Relaxed structures from a DFT study of these cases:
- Pt in place of one Si atom in the top plane of the Si-terminated IrSi(011) surface; axes b < a < c
- Pt in place of one Si atom 1.5 Å below the Si-terminated IrSi(011) surface; axes b < a < c
- Pt in place of one Si atom 2.7 Å below the Si-terminated IrSi(011) surface; axes b < a < c
- Pt in place of one Si atom 4.5 Å below the Si-terminated IrSi(011) surface; axes b < a < c

They can include metastable forms, forms that only their symmetry keeps from distorting, and reference structures, such as a clean host or a free molecule. Many lattices were held, and may come from another functional. Learned potentials proposed many of the starting structures, and made any amorphous part.

A slab (32 Ir, 1 Pt and 31 Si atoms), relaxed in rev-vdW-DF2 with the first 20 atoms held:
64
Lattice="9.0045 0 0 -2.1388 8.7468 0 0 0 24.1" pbc="T T F"
Si 1.628 0.965 5.5
Si 7.384 2.563 5.5
Si 5.061 5.339 5.5
Si 1.812 6.936 5.5
Ir 3.87 0.513 6.288
Ir 8.356 0.492 6.288
Ir 2.784 4.865 6.288
Ir 7.303 4.887 6.288
Ir 0.675 2.987 6.55
Ir 5.194 3.008 6.55
Ir -0.377 7.381 6.55
Ir 4.108 7.36 6.55
Si 6.166 0.937 7.338
Si 2.918 2.535 7.338
Si 0.594 5.311 7.338
Si 6.351 6.908 7.338
Si 2.835 0.018 8.418
Si 8.591 1.615 8.418
Si 6.268 4.391 8.418
Si 3.02 5.989 8.418
Ir -0.478 3.928 9.244
Ir 4.001 3.916 9.244
Ir -1.575 8.287 9.241
Ir 2.964 8.309 9.207
Ir 6.416 2.069 9.446
Ir 1.888 2.028 9.475
Ir 0.851 6.431 9.452
Ir 5.33 6.406 9.487
Si 4.163 1.592 10.206
Si -1.426 5.949 10.23
Si 1.795 4.348 10.256
Si 5.231 8.743 10.273
Si 0.746 0.718 11.34
Si 4.206 5.082 11.341
Si 1.894 7.848 11.315
Si 7.468 3.452 11.357
Ir -0.412 7.38 12.034
Ir 5.174 3.004 12.115
Ir 0.683 3.015 12.209
Ir 4.106 7.392 12.163
Ir 3.064 1.121 12.255
Ir 1.997 5.539 12.348
Ir 6.499 5.486 12.336
Ir 7.594 1.129 12.389
Si 2.978 3.434 13.109
Si 6.422 7.789 13.14
Si 5.282 0.688 13.172
Si -0.243 5.102 13.161
Si -0.029 8.385 14.217
Si 5.437 4.101 14.281
Si 3.105 6.804 14.319
Si -0.3 2.516 14.404
Ir 2.08 1.962 14.855
Ir 6.394 1.969 15.008
Ir 5.421 6.449 14.997
Ir 7.614 4.593 15.141
Ir 0.835 6.271 15.098
Ir 8.898 0.179 15.175
Ir 3.247 4.503 15.188
Ir 4.301 0.095 15.261
Si 4.427 8.428 15.802
Si 4.207 2.453 15.916
Si -1.333 6.881 15.947
Pt 0.851 3.848 16.203

A slab (32 Ir, 1 Pt and 31 Si atoms), relaxed in rev-vdW-DF2 with the first 20 atoms held:
64
Lattice="9.0045 0 0 -2.1388 8.7468 0 0 0 24.1" pbc="T T F"
Si 1.628 0.965 5.5
Si 7.384 2.563 5.5
Si 5.061 5.339 5.5
Si 1.812 6.936 5.5
Ir 3.87 0.513 6.288
Ir 8.356 0.492 6.288
Ir 2.784 4.865 6.288
Ir 7.303 4.887 6.288
Ir 0.675 2.987 6.55
Ir 5.194 3.008 6.55
Ir -0.377 7.381 6.55
Ir 4.108 7.36 6.55
Si 6.166 0.937 7.338
Si 2.918 2.535 7.338
Si 0.594 5.311 7.338
Si 6.351 6.908 7.338
Si 2.835 0.018 8.418
Si 8.591 1.615 8.418
Si 6.268 4.391 8.418
Si 3.02 5.989 8.418
Ir -0.468 3.934 9.242
Ir 2.962 8.309 9.225
Ir 3.997 3.927 9.263
Ir -1.573 8.279 9.251
Ir 6.422 2.072 9.438
Ir 0.834 6.449 9.398
Ir 1.9 2.043 9.484
Ir 5.313 6.406 9.461
Si 4.173 1.595 10.192
Si 7.555 5.923 10.201
Si 1.807 4.41 10.3
Si 5.22 8.724 10.253
Si 0.737 0.732 11.337
Si 1.897 7.789 11.335
Si 7.453 3.455 11.354
Si 4.205 5.071 11.381
Ir -0.444 7.344 11.884
Ir 0.684 3.032 12.123
Ir 5.168 2.984 12.093
Ir 3.03 1.114 12.204
Ir 4.102 7.387 12.168
Ir 7.574 1.125 12.342
Ir 6.508 5.483 12.336
Ir 2.038 5.499 12.487
Si 5.277 0.673 13.246
Si 2.985 3.337 13.238
Si -0.23 5.072 13.23
Si 6.436 7.801 13.203
Si -0.089 2.35 14.297
Si 5.717 3.97 14.284
Pt 0.181 8.234 14.257
Si 3.36 6.688 14.37
Ir 6.66 1.838 15.083
Ir 5.663 6.301 15.091
Ir 2.192 1.935 15.211
Ir 0.001 0.117 15.288
Ir -1.054 4.358 15.316
Ir 3.521 4.401 15.267
Ir 1.207 6.093 15.325
Ir 2.459 8.711 15.45
Si -1.066 6.736 15.752
Si 4.5 2.362 15.869
Si 1.192 3.873 15.986
Si 4.692 8.287 15.958

A slab (32 Ir, 1 Pt and 31 Si atoms), relaxed in rev-vdW-DF2 with the first 20 atoms held:
64
Lattice="9.0045 0 0 -2.1388 8.7468 0 0 0 24.1" pbc="T T F"
Si 1.628 0.965 5.5
Si 7.384 2.563 5.5
Si 5.061 5.339 5.5
Si 1.812 6.936 5.5
Ir 3.87 0.513 6.288
Ir 8.356 0.492 6.288
Ir 2.784 4.865 6.288
Ir 7.303 4.887 6.288
Ir 0.675 2.987 6.55
Ir 5.194 3.008 6.55
Ir -0.377 7.381 6.55
Ir 4.108 7.36 6.55
Si 6.166 0.937 7.338
Si 2.918 2.535 7.338
Si 0.594 5.311 7.338
Si 6.351 6.908 7.338
Si 2.835 0.018 8.418
Si 8.591 1.615 8.418
Si 6.268 4.391 8.418
Si 3.02 5.989 8.418
Ir 3.996 3.901 9.223
Ir -1.574 8.281 9.248
Ir -0.483 3.929 9.258
Ir 2.947 8.304 9.258
Ir 0.838 6.434 9.435
Ir 5.315 6.393 9.442
Ir 1.877 2.026 9.462
Ir 6.42 2.051 9.488
Si 4.136 1.599 10.229
Si 1.798 4.353 10.231
Si -1.434 5.974 10.249
Si 5.238 8.705 10.227
Si 7.415 3.472 11.343
Si 4.179 5.062 11.322
Si 0.741 0.687 11.377
Si 1.831 7.832 11.352
Ir 0.663 3.023 12.141
Ir 5.135 2.99 12.132
Ir -0.442 7.323 12.09
Ir 4.093 7.392 12.084
Ir 2.999 1.111 12.237
Ir 7.53 1.139 12.314
Ir 1.981 5.524 12.32
Ir 6.443 5.477 12.314
Si 5.204 0.654 13.13
Si 2.94 3.423 13.105
Si -0.296 5.108 13.136
Si 6.41 7.785 13.116
Si -0.477 2.537 14.215
Si 3.083 6.845 14.226
Si 5.394 4.131 14.283
Ir 6.298 2.001 14.905
Ir 1.782 2.171 14.91
Ir 0.798 6.432 14.918
Ir 5.382 6.466 14.966
Ir 8.721 0.32 15.06
Ir 3.202 4.584 15.155
Ir 7.635 4.553 15.173
Ir 4.342 0.065 15.292
Si 4.076 2.429 15.782
Si 0.896 4.193 15.763
Si 4.424 8.469 15.808
Si -1.482 6.818 15.898
Pt -0.173 8.629 16.276

A slab (32 Ir, 1 Pt and 31 Si atoms), relaxed in rev-vdW-DF2 with the first 20 atoms held:
64
Lattice="9.0045 0 0 -2.1388 8.7468 0 0 0 24.1" pbc="T T F"
Si 1.628 0.965 5.5
Si 7.384 2.563 5.5
Si 5.061 5.339 5.5
Si 1.812 6.936 5.5
Ir 3.87 0.513 6.288
Ir 8.356 0.492 6.288
Ir 2.784 4.865 6.288
Ir 7.303 4.887 6.288
Ir 0.675 2.987 6.55
Ir 5.194 3.008 6.55
Ir -0.377 7.381 6.55
Ir 4.108 7.36 6.55
Si 6.166 0.937 7.338
Si 2.918 2.535 7.338
Si 0.594 5.311 7.338
Si 6.351 6.908 7.338
Si 2.835 0.018 8.418
Si 8.591 1.615 8.418
Si 6.268 4.391 8.418
Si 3.02 5.989 8.418
Ir -0.483 3.939 9.222
Ir 2.954 8.304 9.249
Ir 4.007 3.909 9.269
Ir -1.56 8.274 9.278
Ir 6.413 2.061 9.425
Ir 1.89 2.027 9.469
Ir 0.852 6.426 9.475
Ir 5.314 6.401 9.472
Si 4.138 1.583 10.194
Si 1.811 4.333 10.231
Si -1.44 5.967 10.235
Si 5.232 8.735 10.256
Si 7.395 3.476 11.3
Si 1.846 7.86 11.336
Si 0.759 0.74 11.357
Si 4.123 5.054 11.402
Ir 5.181 2.936 11.998
Ir 0.6 3.112 12.034
Ir -0.46 7.376 12.156
Ir 4.089 7.405 12.155
Ir 3.036 1.101 12.298
Ir 7.592 1.145 12.345
Ir 6.415 5.491 12.305
Ir 1.922 5.619 12.254
Si 5.309 0.709 13.108
Si -0.319 5.071 13.096
Si 6.367 7.824 13.138
Pt 2.972 3.457 13.458
Si 5.244 4.243 14.238
Si -0.319 2.584 14.274
Si 2.948 6.844 14.306
Si -0.196 8.719 14.298
Ir 0.659 6.487 14.83
Ir 6.296 2.121 14.873
Ir 5.269 6.54 14.937
Ir 4.183 0.274 15.117
Ir 7.57 4.623 15.103
Ir 8.71 0.307 15.181
Ir 1.752 2.176 15.482
Ir 3.033 4.821 15.688
Si 4.096 2.638 15.778
Si -1.483 6.963 15.797
Si 4.271 8.565 15.758
Si 0.75 4.264 15.964

A slab (32 Ir, 1 Pt and 31 Si atoms), relaxed in rev-vdW-DF2 with the first 20 atoms held:
64
Lattice="9.0045 0 0 -2.1388 8.7468 0 0 0 24.1" pbc="T T F"
Si 1.628 0.965 5.5
Si 7.384 2.563 5.5
Si 5.061 5.339 5.5
Si 1.812 6.936 5.5
Ir 3.87 0.513 6.288
Ir 8.356 0.492 6.288
Ir 2.784 4.865 6.288
Ir 7.303 4.887 6.288
Ir 0.675 2.987 6.55
Ir 5.194 3.008 6.55
Ir -0.377 7.381 6.55
Ir 4.108 7.36 6.55
Si 6.166 0.937 7.338
Si 2.918 2.535 7.338
Si 0.594 5.311 7.338
Si 6.351 6.908 7.338
Si 2.835 0.018 8.418
Si 8.591 1.615 8.418
Si 6.268 4.391 8.418
Si 3.02 5.989 8.418
Ir -1.629 8.264 9.057
Ir -0.49 3.933 9.197
Ir 3.993 3.916 9.216
Ir 2.923 8.296 9.226
Ir 1.869 2.038 9.388
Ir 6.399 2.048 9.437
Ir 5.316 6.381 9.466
Ir 0.818 6.452 9.474
Si 1.843 4.361 10.321
Si -1.416 5.934 10.318
Si 5.232 8.695 10.288
Si 4.111 1.553 10.366
Pt 1.202 0.317 11.384
Si 7.753 3.266 11.352
Si 4.511 4.766 11.396
Si 2.252 7.554 11.402
Ir 5.542 2.738 12.286
Ir 0.934 2.769 12.299
Ir 4.465 7.087 12.296
Ir 7.891 0.893 12.404
Ir 2.366 5.157 12.498
Ir 6.854 5.263 12.463
Ir 0.109 6.969 12.457
Ir 3.527 0.807 12.593
Si 6.783 7.585 13.233
Si 5.738 0.398 13.306
Si 3.324 3.142 13.317
Si 0.035 4.733 13.334
Si 5.881 3.829 14.436
Si 3.489 6.523 14.446
Si 0.094 2.168 14.484
Si 0.32 8.221 14.515
Ir 6.826 1.672 15.139
Ir 1.223 6.041 15.126
Ir 5.814 6.153 15.103
Ir 2.391 1.782 15.209
Ir -1.908 8.647 15.342
Ir -0.903 4.197 15.424
Ir 3.667 4.278 15.387
Ir 2.553 8.597 15.365
Si 4.663 2.201 15.974
Si 1.379 3.788 15.987
Si -0.963 6.546 15.951
Si 4.804 8.133 15.956
